Relaxed structures: Pnma CaH2(001) on Fd-3m Ge(111)

2 cells of CaH2(001) on 3 of Ge(111), with [110] along [1-21]; the film is strained by +2.0% and −2.2% in the plane and +0.4% along its normal. The learned potential PET-MAD placed the film on the substrate, for up to three pairs of terminations. DFT then relaxed up to 6 Å on each side of the interface, with the rest of the substrate held and the rest of the film rigid, and the same atoms of each slab alone.

The interface (24 Ca, 42 Ge and 51 H atoms), relaxed in r2SCAN+rVV10:
117
Lattice="0 6.9296 0 -6.0012 -3.4648 0 0 0 57.6" pbc="T T F"
H -5.991 1.156 7.247
H -1.99 1.156 7.247
H -3.99 4.621 7.247
Ge -5.992 1.157 8.789
Ge -1.992 1.157 8.789
Ge -3.992 4.622 8.789
Ge -5.993 -1.153 9.568
Ge -3.993 2.312 9.568
Ge -1.992 5.776 9.568
Ge -5.994 -1.154 12.013
Ge -3.993 2.311 12.013
Ge -1.993 5.775 12.013
Ge -3.994 0.001 12.835
Ge -5.994 3.465 12.835
Ge -1.993 3.465 12.835
Ge -4.001 0 15.284
Ge 0 0 15.284
Ge -2 3.465 15.284
Ge -4.001 -2.31 16.101
Ge -2 1.155 16.101
Ge 0 4.62 16.101
Ge -4.001 -2.31 18.551
Ge -2 1.155 18.551
Ge 0 4.62 18.551
Ge -2 -1.155 19.368
Ge -4.001 2.31 19.368
Ge 0 2.31 19.368
Ge -2 -1.155 21.818
Ge -4.001 2.31 21.818
Ge 0 2.31 21.818
Ge -4.001 0 22.634
Ge 0 0 22.634
Ge -2 3.465 22.634
Ge -3.994 -0.002 25.101
Ge -0.009 0.022 25.093
Ge -2.017 3.477 25.091
Ge -4.011 -2.312 25.943
Ge -2.014 1.179 25.922
Ge -0.004 4.638 25.864
Ge -5.93 1.239 28.317
Ge -2.069 1.173 28.393
Ge -3.934 4.551 28.418
Ge -5.987 -1.127 29.03
Ge -1.953 5.799 29.161
Ge -4.006 2.3 29.471
H -5.944 -1.016 30.647
H -2.817 4.252 31.558
Ca -3.535 -0.578 31.676
Ca -0.656 4.712 31.686
H -2.378 1.34 31.912
H -5.587 3.223 31.883
H -4.826 0.799 32.769
H -1.822 -0.911 32.966
Ca -3.68 2.794 32.974
Ca -0.727 0.989 33.288
H -4.411 -1.705 33.561
H -1.207 3.378 33.567
H -2.831 0.755 34.606
H -5.868 2.51 34.592
Ca -5.193 0.172 34.971
Ca -2.223 5.318 35.017
H -3.36 3.351 35.219
H -0.333 1.662 35.343
H -4.01 -1.225 36.263
H -0.993 3.965 36.263
Ca -2.139 2.001 36.546
Ca -5.139 3.734 36.546
H -1.506 -0.376 36.943
H -4.506 1.356 36.943
H -0.006 2.223 37.978
H -3.007 3.955 37.978
Ca -3.641 -0.597 38.377
Ca -0.64 4.6 38.377
H -2.497 1.374 38.668
H -5.498 3.107 38.668
H -1.849 -0.959 39.648
H -4.85 0.773 39.648
Ca -0.707 1.013 39.94
Ca -3.707 2.746 39.94
H -4.337 -1.806 40.34
H -1.337 3.391 40.34
H -2.836 0.793 41.371
H -5.836 2.526 41.371
Ca -5.206 0.147 41.771
Ca -2.206 5.344 41.771
H -0.347 1.639 42.064
H -3.348 3.372 42.064
H -3.997 -1.224 43.042
H -0.996 3.973 43.042
Ca -2.139 2.001 43.335
Ca -5.139 3.734 43.335
H -1.506 -0.376 43.733
H -4.506 1.356 43.733
H -0.006 2.223 44.767
H -3.007 3.955 44.767
Ca -3.641 -0.597 45.166
Ca -0.64 4.6 45.166
H -2.497 1.374 45.458
H -5.498 3.107 45.458
H -1.851 -0.963 46.414
H -4.851 0.769 46.414
Ca -0.704 1.02 46.676
Ca -3.705 2.753 46.676
H -4.339 -1.816 47.105
H -1.338 3.381 47.105
H -2.843 0.781 48.038
H -5.843 2.514 48.038
Ca -5.194 0.178 48.614
Ca -2.193 5.376 48.614
H -0.317 1.691 48.731
H -3.318 3.424 48.731
H -4.05 -1.304 49.898
Ca -2.169 1.948 49.882
Ca -5.17 3.68 49.882
H -1.05 3.893 49.898
H -1.31 -0.029 50.347
H -4.311 1.704 50.347

The strained slab of Pnma CaH2(001) alone (24 Ca and 48 H atoms), relaxed in r2SCAN+rVV10:
72
Lattice="0 6.9296 0 -6.0012 -3.4648 0 0 0 32" pbc="T T F"
H -5.829 -0.91 6.508
H -2.828 4.288 6.505
H -2.553 1.3 6.929
H -5.554 3.033 6.929
Ca -3.675 -0.644 6.97
Ca -0.674 4.554 6.971
H -1.828 -0.91 8.106
H -4.828 0.824 8.107
Ca -0.7 1.045 8.232
Ca -3.7 2.779 8.23
H -4.347 -1.808 8.796
H -1.347 3.39 8.797
H -2.847 0.787 9.72
H -5.85 2.521 9.719
Ca -5.212 0.159 10.186
Ca -2.212 5.356 10.185
H -0.356 1.64 10.414
H -3.358 3.371 10.414
H -4.007 -1.22 11.416
H -1.006 3.978 11.416
Ca -2.143 2.012 11.678
Ca -5.144 3.744 11.678
H -1.51 -0.366 12.076
H -4.51 1.367 12.076
H -0.01 2.233 13.111
H -3.011 3.966 13.111
Ca -3.645 -0.586 13.509
Ca -0.644 4.611 13.509
H -2.501 1.385 13.801
H -5.502 3.118 13.801
H -1.853 -0.949 14.78
H -4.854 0.784 14.78
Ca -0.711 1.024 15.072
Ca -3.711 2.757 15.072
H -4.341 -1.796 15.472
H -1.341 3.402 15.472
H -2.84 0.804 16.503
H -5.84 2.537 16.503
Ca -5.21 0.158 16.903
Ca -2.21 5.355 16.903
H -0.351 1.65 17.196
H -3.352 3.383 17.196
H -4.001 -1.213 18.175
H -1 3.984 18.175
Ca -2.143 2.012 18.468
Ca -5.144 3.744 18.468
H -1.51 -0.366 18.865
H -4.51 1.367 18.865
H -0.01 2.233 19.9
H -3.011 3.966 19.9
Ca -3.645 -0.586 20.299
Ca -0.644 4.611 20.299
H -2.501 1.385 20.59
H -5.502 3.118 20.59
H -1.855 -0.953 21.546
H -4.855 0.78 21.546
Ca -0.708 1.031 21.808
Ca -3.709 2.764 21.808
H -4.343 -1.806 22.238
H -1.342 3.392 22.238
H -2.847 0.792 23.17
H -5.847 2.525 23.17
Ca -5.197 0.189 23.746
Ca -2.197 5.386 23.746
H -0.321 1.702 23.863
H -3.322 3.435 23.863
H -4.054 -1.293 25.03
Ca -2.173 1.959 25.014
Ca -5.174 3.691 25.014
H -1.053 3.904 25.03
H -1.314 -0.018 25.479
H -4.315 1.714 25.479
